Relaxed structures: P63/mmc Ta2GaC(0001) on P21/c La2SiO5(010)

15 cells of Ta2GaC(0001) on 2 of La2SiO5(010), with [11-20] along [100]; the film is strained by +0.2% and −1.2% in the plane and +0.5% along its normal. The learned potential PET-MAD placed the film on the substrate, for up to three pairs of terminations. DFT then relaxed up to 6 Å on each side of the interface, with the rest of the substrate held and the rest of the film rigid, and the same atoms of each slab alone.

The interface (30 C, 30 Ga, 40 La, 100 O, 20 Si and 60 Ta atoms), relaxed in r2SCAN+rVV10:
280
Lattice="-2.962 8.7938 0 -14.0234 0 0 0 0 44.8" pbc="T T F"
O -14.304 3.738 6.503
O -7.292 3.738 6.503
O -14.206 1.078 7.29
O -7.194 1.078 7.29
O -12.997 7.808 7.3
O -5.986 7.808 7.3
La -15.125 8.633 7.347
La -8.114 8.633 7.347
La -13.105 5.48 7.55
La -6.093 5.48 7.55
Si -14.403 2.646 7.657
Si -7.391 2.646 7.657
O -15.271 6.298 7.735
O -8.259 6.298 7.735
O -10.758 5.423 8.088
O -3.746 5.423 8.088
O -8.732 2.623 8.656
O -1.72 2.623 8.656
O -13.217 3.132 8.715
O -6.206 3.132 8.715
Si -9.469 6.111 8.805
Si -2.457 6.111 8.805
La -8.865 0.142 8.982
La -1.853 0.142 8.982
O -11.228 0.94 9.104
O -4.216 0.94 9.104
O -9.674 7.703 9.217
O -2.663 7.703 9.217
La -10.927 3.392 9.496
La -3.915 3.392 9.496
O -9.116 5.214 10.105
O -2.104 5.214 10.105
O -12.694 5.254 10.141
O -5.683 5.254 10.141
La -14.498 3.397 10.863
La -7.487 3.397 10.863
La -12.448 0.075 11.048
La -5.437 0.075 11.048
O -7.677 0.999 11.024
O -0.666 0.999 11.024
O -13.076 7.767 11
O -6.064 7.767 11
Si -12.902 6.204 11.421
Si -5.89 6.204 11.421
O -12.306 2.571 11.475
O -5.294 2.571 11.475
O -9.832 3.191 11.74
O -2.82 3.191 11.74
O -14.154 5.59 12.28
O -7.142 5.59 12.28
O -11.675 6.218 12.529
O -4.664 6.218 12.529
Si -11.109 2.626 12.583
Si -4.097 2.626 12.583
O -16.326 7.8 12.947
O -9.314 7.8 12.947
La -11.579 8.693 12.934
La -4.567 8.693 12.934
O -10.912 1.05 12.992
O -3.9 1.05 12.992
La -9.478 5.372 13.153
La -2.466 5.372 13.153
O -14.853 3.582 13.894
O -11.347 3.582 13.855
O -7.841 3.582 13.894
O -4.335 3.582 13.855
La -12.984 5.372 14.595
La -5.972 5.372 14.595
O -7.406 1.05 14.756
O -0.394 1.05 14.756
O -12.82 7.8 14.801
O -5.808 7.8 14.801
La -15.085 8.693 14.815
La -8.073 8.693 14.815
Si -14.614 2.626 15.165
Si -7.603 2.626 15.165
O -15.181 6.218 15.219
O -8.17 6.218 15.219
O -10.648 5.59 15.469
O -3.637 5.59 15.469
O -13.349 3.204 16.03
O -6.337 3.204 16.03
O -8.816 2.575 16.28
O -1.804 2.575 16.28
Si -9.383 6.167 16.334
Si -2.371 6.167 16.334
La -8.912 0.101 16.684
La -1.9 0.101 16.684
O -11.177 0.994 16.698
O -4.165 0.994 16.698
O -16.591 7.744 16.743
O -9.579 7.744 16.743
La -11.013 3.422 16.904
La -4.002 3.422 16.904
O -12.65 5.212 17.644
O -9.144 5.212 17.605
O -5.638 5.212 17.644
O -2.132 5.212 17.605
La -14.519 3.422 18.346
La -7.508 3.422 18.346
O -13.085 7.744 18.507
O -6.074 7.744 18.507
La -12.418 0.101 18.565
La -5.406 0.101 18.565
O -7.671 0.994 18.552
O -0.659 0.994 18.552
Si -12.888 6.167 18.916
Si -5.877 6.167 18.916
O -12.322 2.575 18.97
O -5.31 2.575 18.97
O -9.843 3.204 19.22
O -2.831 3.204 19.22
O -14.172 5.649 19.764
O -7.153 5.612 19.77
O -11.666 6.224 20.015
O -4.676 6.24 20.029
Si -11.104 2.615 20.081
Si -4.097 2.609 20.076
O -16.328 7.761 20.437
La -11.548 8.718 20.446
La -4.562 8.726 20.444
O -3.926 1.053 20.545
O -9.271 7.788 20.526
O -10.93 1.055 20.55
La -9.481 5.373 20.646
La -2.49 5.378 20.562
O -14.7 3.479 21.076
O -7.832 3.492 21.203
O -11.304 3.612 21.334
O -4.341 3.617 21.3
La -13.023 5.352 21.985
La -6.04 5.359 22.031
O -14.142 1.002 22.172
O -7.266 1.008 22.248
O -12.808 7.804 22.319
O -5.844 7.812 22.347
Si -14.554 2.588 22.42
La -15.066 8.567 22.404
Si -7.616 2.603 22.543
La -8.063 8.629 22.51
O -15.222 6.158 22.689
O -8.242 6.103 22.8
O -3.677 5.602 22.883
O -10.748 5.651 23.038
O -1.977 2.33 23.107
O -13.389 3.313 23.302
O -6.375 3.285 23.334
O -9.005 2.402 23.392
Si -2.379 5.935 23.807
La -3.985 3.25 23.883
Si -9.455 6.142 23.906
La -11.116 3.171 23.998
La -8.817 0.04 24.142
La -1.761 0.119 24.109
O -9.482 7.703 24.408
O -11.401 0.733 24.495
O -4.008 1.059 24.601
O -2.625 7.327 24.615
O -2.056 4.679 24.767
O -9.391 5.13 25.202
Ta -11.719 0.569 26.501
Ta -3.841 1.557 26.7
Ta -1.896 3.995 26.737
Ta -2.858 7.037 26.741
Ta -7.873 5.161 26.837
Ta -8.889 8.06 26.816
Ta -6.922 2.244 26.94
Ta -12.86 3.424 26.936
Ta -4.919 4.569 26.95
Ta -10.859 5.729 26.89
Ta -13.774 6.353 26.929
Ta -0.895 1.094 26.997
Ta -9.861 2.752 27.035
Ta -5.855 7.45 26.957
Ta -11.84 8.692 27.079
C -5.547 1.01 28.021
C -3.53 3.371 28.037
C -15.558 5.763 27.96
C -16.484 8.671 28.01
C -2.578 0.45 28.12
C -11.57 2.208 28.119
C -14.575 2.855 28.093
C -6.55 3.982 28.13
C -9.531 4.572 28.109
C -12.531 5.159 28.139
C -4.491 6.331 28.091
C -7.564 6.891 28.099
C -10.484 7.462 28.139
C -13.576 8.088 28.11
C -8.522 1.644 28.228
Ta -13.225 1.601 29.317
Ta -2.228 2.228 29.321
Ta -5.179 2.771 29.316
Ta -14.26 4.562 29.32
Ta -3.175 5.153 29.297
Ta -9.18 6.307 29.349
Ta -15.245 7.493 29.282
Ta -7.196 8.667 29.32
Ta -7.196 0.443 29.376
Ta -10.268 1.02 29.38
Ta -8.194 3.406 29.385
Ta -11.225 3.991 29.379
Ta -6.2 5.719 29.377
Ta -12.204 6.888 29.388
Ta -4.19 8.064 29.354
Ga -11.895 0.444 31.513
Ga -0.874 1.03 31.513
Ga -3.876 1.616 31.513
Ga -6.878 2.202 31.513
Ga -9.88 2.788 31.513
Ga -12.883 3.375 31.513
Ga -1.861 3.961 31.513
Ga -4.863 4.547 31.513
Ga -7.865 5.134 31.513
Ga -10.868 5.72 31.513
Ga -13.87 6.306 31.513
Ga -2.849 6.892 31.513
Ga -5.851 7.479 31.513
Ga -8.853 8.065 31.513
Ga -11.855 8.651 31.513
Ta -7.217 0.461 33.673
Ta -10.219 1.048 33.673
Ta -13.222 1.634 33.673
Ta -2.2 2.22 33.673
Ta -5.203 2.807 33.673
Ta -8.205 3.393 33.673
Ta -11.207 3.979 33.673
Ta -14.209 4.565 33.673
Ta -3.188 5.152 33.673
Ta -6.19 5.738 33.673
Ta -9.192 6.324 33.673
Ta -12.194 6.91 33.673
Ta -15.196 7.497 33.673
Ta -4.175 8.083 33.673
Ta -7.177 8.669 33.673
C -2.54 0.463 34.938
C -5.542 1.05 34.938
C -8.544 1.636 34.938
C -11.546 2.222 34.938
C -14.548 2.808 34.938
C -3.527 3.394 34.938
C -6.529 3.981 34.938
C -9.532 4.567 34.938
C -12.534 5.153 34.938
C -15.536 5.739 34.938
C -4.515 6.326 34.938
C -7.517 6.912 34.938
C -10.519 7.498 34.938
C -13.521 8.085 34.938
C -16.523 8.671 34.938
Ta -11.888 0.469 36.182
Ta -0.867 1.056 36.182
Ta -3.869 1.642 36.182
Ta -6.871 2.228 36.182
Ta -9.873 2.814 36.182
Ta -12.875 3.401 36.182
Ta -1.854 3.987 36.182
Ta -4.856 4.573 36.182
Ta -7.858 5.159 36.182
Ta -10.86 5.746 36.182
Ta -13.863 6.332 36.182
Ta -2.841 6.918 36.182
Ta -5.843 7.504 36.182
Ta -8.846 8.091 36.182
Ta -11.848 8.677 36.182
Ga -7.21 0.469 38.317
Ga -10.212 1.055 38.317
Ga -13.214 1.641 38.317
Ga -2.193 2.228 38.317
Ga -5.195 2.814 38.317
Ga -8.197 3.4 38.317
Ga -11.199 3.987 38.317
Ga -14.201 4.573 38.317
Ga -3.18 5.159 38.317
Ga -6.182 5.745 38.317
Ga -9.184 6.332 38.317
Ga -12.186 6.918 38.317
Ga -15.189 7.504 38.317
Ga -4.167 8.09 38.317
Ga -7.17 8.677 38.317

The strained slab of P63/mmc Ta2GaC(0001) alone (30 C, 30 Ga and 60 Ta atoms), relaxed in r2SCAN+rVV10:
120
Lattice="-2.962 8.7938 0 -14.0234 0 0 0 0 25.6" pbc="T T F"
Ta -11.895 0.454 7.123
Ta -0.874 1.04 7.123
Ta -3.876 1.626 7.123
Ta -6.878 2.213 7.123
Ta -9.881 2.799 7.123
Ta -12.883 3.385 7.123
Ta -1.861 3.971 7.123
Ta -4.864 4.558 7.123
Ta -7.866 5.144 7.123
Ta -10.868 5.73 7.123
Ta -13.87 6.316 7.123
Ta -2.849 6.903 7.123
Ta -5.851 7.489 7.123
Ta -8.853 8.075 7.123
Ta -11.855 8.661 7.123
C -2.556 0.451 8.306
C -5.558 1.037 8.306
C -8.56 1.623 8.306
C -11.562 2.209 8.306
C -14.564 2.796 8.306
C -3.543 3.382 8.306
C -6.545 3.968 8.306
C -9.547 4.555 8.306
C -12.549 5.141 8.306
C -15.551 5.727 8.306
C -4.53 6.313 8.306
C -7.532 6.9 8.306
C -10.535 7.486 8.306
C -13.537 8.072 8.306
C -16.539 8.659 8.306
Ta -7.237 0.447 9.559
Ta -10.239 1.034 9.559
Ta -13.241 1.62 9.559
Ta -2.22 2.206 9.559
Ta -5.222 2.792 9.559
Ta -8.224 3.379 9.559
Ta -11.226 3.965 9.559
Ta -14.228 4.551 9.559
Ta -3.207 5.137 9.559
Ta -6.209 5.724 9.559
Ta -9.211 6.31 9.559
Ta -12.213 6.896 9.559
Ta -15.216 7.482 9.559
Ta -4.194 8.069 9.559
Ta -7.197 8.655 9.559
Ga -11.906 0.436 11.733
Ga -0.885 1.022 11.733
Ga -3.887 1.608 11.733
Ga -6.889 2.194 11.733
Ga -9.891 2.781 11.733
Ga -12.893 3.367 11.733
Ga -1.872 3.953 11.733
Ga -4.874 4.539 11.733
Ga -7.876 5.126 11.733
Ga -10.879 5.712 11.733
Ga -13.881 6.298 11.733
Ga -2.859 6.884 11.733
Ga -5.862 7.471 11.733
Ga -8.864 8.057 11.733
Ga -11.866 8.643 11.733
Ta -7.228 0.454 13.893
Ta -10.23 1.04 13.893
Ta -13.232 1.626 13.893
Ta -2.211 2.212 13.893
Ta -5.213 2.799 13.893
Ta -8.216 3.385 13.893
Ta -11.218 3.971 13.893
Ta -14.22 4.557 13.893
Ta -3.199 5.144 13.893
Ta -6.201 5.73 13.893
Ta -9.203 6.316 13.893
Ta -12.205 6.902 13.893
Ta -15.207 7.489 13.893
Ta -4.186 8.075 13.893
Ta -7.188 8.661 13.893
C -2.551 0.455 15.158
C -5.553 1.042 15.158
C -8.555 1.628 15.158
C -11.557 2.214 15.158
C -14.559 2.8 15.158
C -3.538 3.387 15.158
C -6.54 3.973 15.158
C -9.542 4.559 15.158
C -12.544 5.145 15.158
C -15.547 5.732 15.158
C -4.525 6.318 15.158
C -7.528 6.904 15.158
C -10.53 7.49 15.158
C -13.532 8.077 15.158
C -16.534 8.663 15.158
Ta -11.899 0.462 16.402
Ta -0.877 1.048 16.402
Ta -3.88 1.634 16.402
Ta -6.882 2.22 16.402
Ta -9.884 2.807 16.402
Ta -12.886 3.393 16.402
Ta -1.865 3.979 16.402
Ta -4.867 4.565 16.402
Ta -7.869 5.152 16.402
Ta -10.871 5.738 16.402
Ta -13.873 6.324 16.402
Ta -2.852 6.91 16.402
Ta -5.854 7.497 16.402
Ta -8.856 8.083 16.402
Ta -11.858 8.669 16.402
Ga -7.22 0.461 18.537
Ga -10.223 1.047 18.537
Ga -13.225 1.634 18.537
Ga -2.204 2.22 18.537
Ga -5.206 2.806 18.537
Ga -8.208 3.392 18.537
Ga -11.21 3.979 18.537
Ga -14.212 4.565 18.537
Ga -3.191 5.151 18.537
Ga -6.193 5.737 18.537
Ga -9.195 6.324 18.537
Ga -12.197 6.91 18.537
Ga -15.199 7.496 18.537
Ga -4.178 8.082 18.537
Ga -7.18 8.669 18.537

The interface (30 C, 30 Ga, 40 La, 100 O, 20 Si and 60 Ta atoms), relaxed in r2SCAN+rVV10:
280
Lattice="-2.962 8.7938 0 -14.0234 0 0 0 0 46.08" pbc="T T F"
O -14.304 3.738 7.13
O -7.292 3.738 7.13
O -14.206 1.078 7.916
O -7.194 1.078 7.916
O -12.997 7.808 7.926
O -5.986 7.808 7.926
La -15.125 8.633 7.973
La -8.114 8.633 7.973
La -13.105 5.48 8.177
La -6.093 5.48 8.177
Si -14.403 2.646 8.284
Si -7.391 2.646 8.284
O -15.271 6.298 8.362
O -8.259 6.298 8.362
O -10.758 5.423 8.714
O -3.746 5.423 8.714
O -8.732 2.623 9.283
O -1.72 2.623 9.283
O -13.217 3.132 9.342
O -6.206 3.132 9.342
Si -9.469 6.111 9.431
Si -2.457 6.111 9.431
La -8.865 0.142 9.609
La -1.853 0.142 9.609
O -11.228 0.94 9.73
O -4.216 0.94 9.73
O -9.674 7.703 9.844
O -2.663 7.703 9.844
La -10.927 3.392 10.123
La -3.915 3.392 10.123
O -9.116 5.214 10.732
O -2.104 5.214 10.732
O -12.694 5.254 10.767
O -5.683 5.254 10.767
La -14.498 3.397 11.489
La -7.487 3.397 11.489
O -13.076 7.767 11.626
O -6.064 7.767 11.626
La -12.448 0.075 11.674
La -5.437 0.075 11.674
O -7.677 0.999 11.65
O -0.666 0.999 11.65
Si -12.902 6.204 12.047
Si -5.89 6.204 12.047
O -12.306 2.571 12.102
O -5.294 2.571 12.102
O -9.832 3.191 12.366
O -2.82 3.191 12.366
O -14.154 5.59 12.906
O -7.142 5.59 12.906
Si -11.109 2.626 13.21
Si -4.097 2.626 13.21
O -11.675 6.218 13.156
O -4.664 6.218 13.156
O -10.912 1.05 13.618
O -3.9 1.05 13.618
O -16.326 7.8 13.573
O -9.314 7.8 13.573
La -11.579 8.693 13.56
La -4.567 8.693 13.56
La -9.478 5.372 13.78
La -2.466 5.372 13.78
O -14.853 3.582 14.52
O -11.347 3.582 14.481
O -7.841 3.582 14.52
O -4.335 3.582 14.481
La -12.984 5.372 15.221
La -5.972 5.372 15.221
O -7.406 1.05 15.382
O -0.394 1.05 15.382
O -12.82 7.8 15.427
O -5.808 7.8 15.427
La -15.085 8.693 15.441
La -8.073 8.693 15.441
Si -14.614 2.626 15.791
Si -7.603 2.626 15.791
O -15.181 6.218 15.845
O -8.17 6.218 15.845
O -10.648 5.59 16.095
O -3.637 5.59 16.095
O -13.349 3.204 16.657
O -6.337 3.204 16.657
O -8.816 2.575 16.906
O -1.804 2.575 16.906
Si -9.383 6.167 16.96
Si -2.371 6.167 16.96
La -8.912 0.101 17.311
La -1.9 0.101 17.311
O -11.177 0.994 17.324
O -4.165 0.994 17.324
O -16.591 7.744 17.369
O -9.579 7.744 17.369
La -11.013 3.422 17.53
La -4.002 3.422 17.53
O -9.144 5.212 18.232
O -2.132 5.212 18.232
O -12.65 5.212 18.271
O -5.638 5.212 18.271
La -14.519 3.422 18.972
La -7.508 3.422 18.972
O -13.085 7.744 19.133
O -6.074 7.744 19.133
La -12.418 0.101 19.192
La -5.406 0.101 19.192
O -7.671 0.994 19.178
O -0.659 0.994 19.178
Si -12.888 6.167 19.542
Si -5.877 6.167 19.542
O -12.322 2.575 19.596
O -5.31 2.575 19.596
O -9.843 3.204 19.846
O -2.831 3.204 19.846
O -14.181 5.62 20.383
O -7.152 5.644 20.4
O -4.644 6.216 20.636
Si -11.108 2.602 20.712
Si -4.089 2.609 20.705
O -11.701 6.215 20.665
O -9.351 7.747 21.026
O -3.895 1.04 21.12
La -11.573 8.708 21.054
La -4.547 8.709 21.085
O -10.948 1.036 21.167
La -9.498 5.346 21.228
O -16.287 7.79 21.169
La -2.477 5.36 21.304
O -7.757 3.551 21.778
O -14.772 3.534 21.899
O -11.323 3.573 21.971
O -4.289 3.59 21.97
La -13.048 5.362 22.621
La -6.005 5.351 22.638
O -7.296 1.078 22.792
O -14.242 1.031 22.911
O -5.731 7.741 22.945
O -12.853 7.871 22.996
La -8.093 8.591 22.973
Si -7.579 2.667 23.119
La -15.104 8.624 23.11
Si -14.542 2.634 23.234
O -8.255 6.072 23.415
O -15.239 6.212 23.421
O -10.784 5.572 23.495
O -3.65 5.506 23.756
O -8.977 2.53 23.968
O -13.27 3.314 24.005
O -6.363 3.336 23.969
O -1.872 2.478 24.104
Si -9.575 6.213 24.383
O -4.067 0.92 24.576
Si -2.331 5.958 24.609
O -9.758 7.785 24.642
La -8.818 0.203 24.727
La -4.033 3.171 24.725
La -11 3.324 24.734
La -1.914 0.172 24.772
O -11.144 0.957 25.324
O -2.553 7.414 25.347
O -1.923 4.781 25.641
O -9.63 5.335 25.754
Ga -11.465 0.755 27.214
Ga -13.145 6.669 27.196
Ga -2.553 7.509 27.31
Ga -14.3 1.58 27.351
Ga -8.783 2.727 27.39
Ga -6.19 2.683 27.412
Ga -15.344 4.497 27.397
Ga -10.329 5.893 27.434
Ga -3.215 1.833 27.504
Ga -12.467 3.85 27.481
Ga -4.586 4.977 27.479
Ga -7.163 5.649 27.531
Ga -7.981 0.038 27.587
Ga -5.45 7.719 27.556
Ga -8.169 8.455 27.569
Ta -2.691 5.561 29.539
Ta -14.64 7.867 29.458
Ta -9.627 1.372 29.576
Ta -12.641 2.019 29.617
Ta -1.646 2.603 29.632
Ta -10.643 4.315 29.598
Ta -13.678 4.954 29.607
Ta -8.628 6.68 29.649
Ta -11.627 7.239 29.639
Ta -3.663 8.488 29.611
Ta -3.658 0.246 29.739
Ta -6.63 0.842 29.707
Ta -4.642 3.174 29.685
Ta -7.62 3.764 29.665
Ta -5.656 6.116 29.788
C -12.994 0.243 30.787
C -10.965 2.574 30.823
C -13.972 3.197 30.83
C -11.975 5.493 30.832
C -15.004 6.147 30.79
C -12.972 8.433 30.803
C -1.962 0.867 30.902
C -4.974 1.44 30.936
C -7.992 2.003 30.876
C -2.961 3.809 30.853
C -5.968 4.343 30.93
C -8.979 4.929 30.866
C -3.942 6.734 30.879
C -6.988 7.29 30.949
C -9.958 7.857 30.884
Ta -8.338 0.242 32.105
Ta -11.312 0.825 32.056
Ta -14.296 1.454 32.089
Ta -3.289 2.044 32.126
Ta -6.319 2.605 32.148
Ta -9.324 3.161 32.09
Ta -12.301 3.774 32.082
Ta -15.301 4.391 32.064
Ta -4.27 4.965 32.124
Ta -10.31 6.102 32.108
Ta -13.304 6.71 32.065
Ta -16.276 7.323 32.054
Ta -5.262 7.905 32.147
Ta -8.3 8.461 32.15
Ta -7.319 5.519 32.152
Ga -3.649 0.266 34.266
Ga -6.651 0.852 34.266
Ga -9.653 1.438 34.266
Ga -12.656 2.025 34.266
Ga -1.634 2.611 34.266
Ga -4.637 3.197 34.266
Ga -7.639 3.783 34.266
Ga -10.641 4.37 34.266
Ga -13.643 4.956 34.266
Ga -2.622 5.542 34.266
Ga -5.624 6.128 34.266
Ga -8.626 6.715 34.266
Ga -11.628 7.301 34.266
Ga -14.63 7.887 34.266
Ga -3.609 8.473 34.266
Ta -8.326 0.255 36.404
Ta -11.328 0.841 36.404
Ta -14.33 1.427 36.404
Ta -3.309 2.014 36.404
Ta -6.311 2.6 36.404
Ta -9.313 3.186 36.404
Ta -12.315 3.772 36.404
Ta -15.317 4.359 36.404
Ta -4.296 4.945 36.404
Ta -7.298 5.531 36.404
Ta -10.3 6.118 36.404
Ta -13.303 6.704 36.404
Ta -16.305 7.29 36.404
Ta -5.284 7.876 36.404
Ta -8.286 8.463 36.404
C -12.999 0.25 37.657
C -1.977 0.837 37.657
C -4.98 1.423 37.657
C -7.982 2.009 37.657
C -10.984 2.595 37.657
C -13.986 3.182 37.657
C -2.965 3.768 37.657
C -5.967 4.354 37.657
C -8.969 4.94 37.657
C -11.971 5.527 37.657
C -14.973 6.113 37.657
C -3.952 6.699 37.657
C -6.954 7.285 37.657
C -9.956 7.872 37.657
C -12.959 8.458 37.657
Ta -3.651 0.251 38.933
Ta -6.653 0.838 38.933
Ta -9.655 1.424 38.933
Ta -12.657 2.01 38.933
Ta -1.636 2.596 38.933
Ta -4.638 3.183 38.933
Ta -7.64 3.769 38.933
Ta -10.642 4.355 38.933
Ta -13.645 4.941 38.933
Ta -2.623 5.528 38.933
Ta -5.625 6.114 38.933
Ta -8.628 6.7 38.933
Ta -11.63 7.286 38.933
Ta -14.632 7.873 38.933
Ta -3.611 8.459 38.933

The strained slab of P63/mmc Ta2GaC(0001) alone (30 C, 30 Ga and 60 Ta atoms), relaxed in r2SCAN+rVV10:
120
Lattice="-2.962 8.7938 0 -14.0234 0 0 0 0 25.6" pbc="T T F"
Ga -8.302 0.202 7.039
Ga -11.305 0.788 7.039
Ga -14.307 1.374 7.039
Ga -3.285 1.96 7.039
Ga -6.288 2.547 7.039
Ga -9.29 3.133 7.039
Ga -12.292 3.719 7.039
Ga -15.294 4.306 7.039
Ga -4.273 4.892 7.039
Ga -7.275 5.478 7.039
Ga -10.277 6.064 7.039
Ga -13.279 6.651 7.039
Ga -16.281 7.237 7.039
Ga -5.26 7.823 7.039
Ga -8.262 8.409 7.039
Ta -3.631 0.225 9.245
Ta -6.633 0.811 9.245
Ta -9.635 1.398 9.245
Ta -12.637 1.984 9.245
Ta -1.616 2.57 9.245
Ta -4.619 3.156 9.245
Ta -7.621 3.743 9.245
Ta -10.623 4.329 9.245
Ta -13.625 4.915 9.245
Ta -2.604 5.502 9.245
Ta -5.606 6.088 9.245
Ta -8.608 6.674 9.245
Ta -11.61 7.26 9.245
Ta -14.612 7.846 9.245
Ta -3.591 8.433 9.245
C -12.977 0.232 10.476
C -1.956 0.818 10.476
C -4.958 1.404 10.476
C -7.96 1.99 10.476
C -10.962 2.576 10.476
C -13.964 3.163 10.476
C -2.943 3.749 10.476
C -5.945 4.335 10.476
C -8.948 4.922 10.476
C -11.95 5.508 10.476
C -14.952 6.094 10.476
C -3.931 6.68 10.476
C -6.933 7.267 10.476
C -9.935 7.853 10.476
C -12.937 8.439 10.476
Ta -8.297 0.24 11.712
Ta -11.299 0.826 11.712
Ta -14.301 1.413 11.712
Ta -3.28 1.999 11.712
Ta -6.282 2.585 11.712
Ta -9.284 3.171 11.712
Ta -12.286 3.757 11.712
Ta -15.288 4.344 11.712
Ta -4.267 4.93 11.712
Ta -7.269 5.516 11.712
Ta -10.271 6.102 11.712
Ta -13.274 6.689 11.712
Ta -16.276 7.275 11.712
Ta -5.255 7.861 11.712
Ta -8.257 8.448 11.712
Ga -3.627 0.244 13.869
Ga -6.629 0.83 13.869
Ga -9.631 1.416 13.869
Ga -12.633 2.002 13.869
Ga -1.612 2.589 13.869
Ga -4.614 3.175 13.869
Ga -7.616 3.761 13.869
Ga -10.618 4.348 13.869
Ga -13.621 4.934 13.869
Ga -2.599 5.52 13.869
Ga -5.601 6.106 13.869
Ga -8.604 6.692 13.869
Ga -11.606 7.279 13.869
Ga -14.608 7.865 13.869
Ga -3.587 8.451 13.869
Ta -8.303 0.233 16.007
Ta -11.306 0.819 16.007
Ta -14.308 1.405 16.007
Ta -3.286 1.992 16.007
Ta -6.289 2.578 16.007
Ta -9.291 3.164 16.007
Ta -12.293 3.75 16.007
Ta -15.295 4.337 16.007
Ta -4.274 4.923 16.007
Ta -7.276 5.509 16.007
Ta -10.278 6.096 16.007
Ta -13.28 6.682 16.007
Ta -16.282 7.268 16.007
Ta -5.261 7.854 16.007
Ta -8.263 8.441 16.007
C -12.976 0.228 17.26
C -1.955 0.814 17.26
C -4.957 1.401 17.26
C -7.959 1.987 17.26
C -10.961 2.573 17.26
C -13.964 3.159 17.26
C -2.942 3.746 17.26
C -5.945 4.332 17.26
C -8.947 4.918 17.26
C -11.949 5.504 17.26
C -14.951 6.091 17.26
C -3.93 6.677 17.26
C -6.932 7.263 17.26
C -9.934 7.849 17.26
C -12.936 8.436 17.26
Ta -3.628 0.229 18.536
Ta -6.63 0.815 18.536
Ta -9.633 1.402 18.536
Ta -12.635 1.988 18.536
Ta -1.614 2.574 18.536
Ta -4.616 3.161 18.536
Ta -7.618 3.747 18.536
Ta -10.62 4.333 18.536
Ta -13.622 4.919 18.536
Ta -2.601 5.506 18.536
Ta -5.603 6.092 18.536
Ta -8.605 6.678 18.536
Ta -11.607 7.264 18.536
Ta -14.61 7.851 18.536
Ta -3.588 8.437 18.536
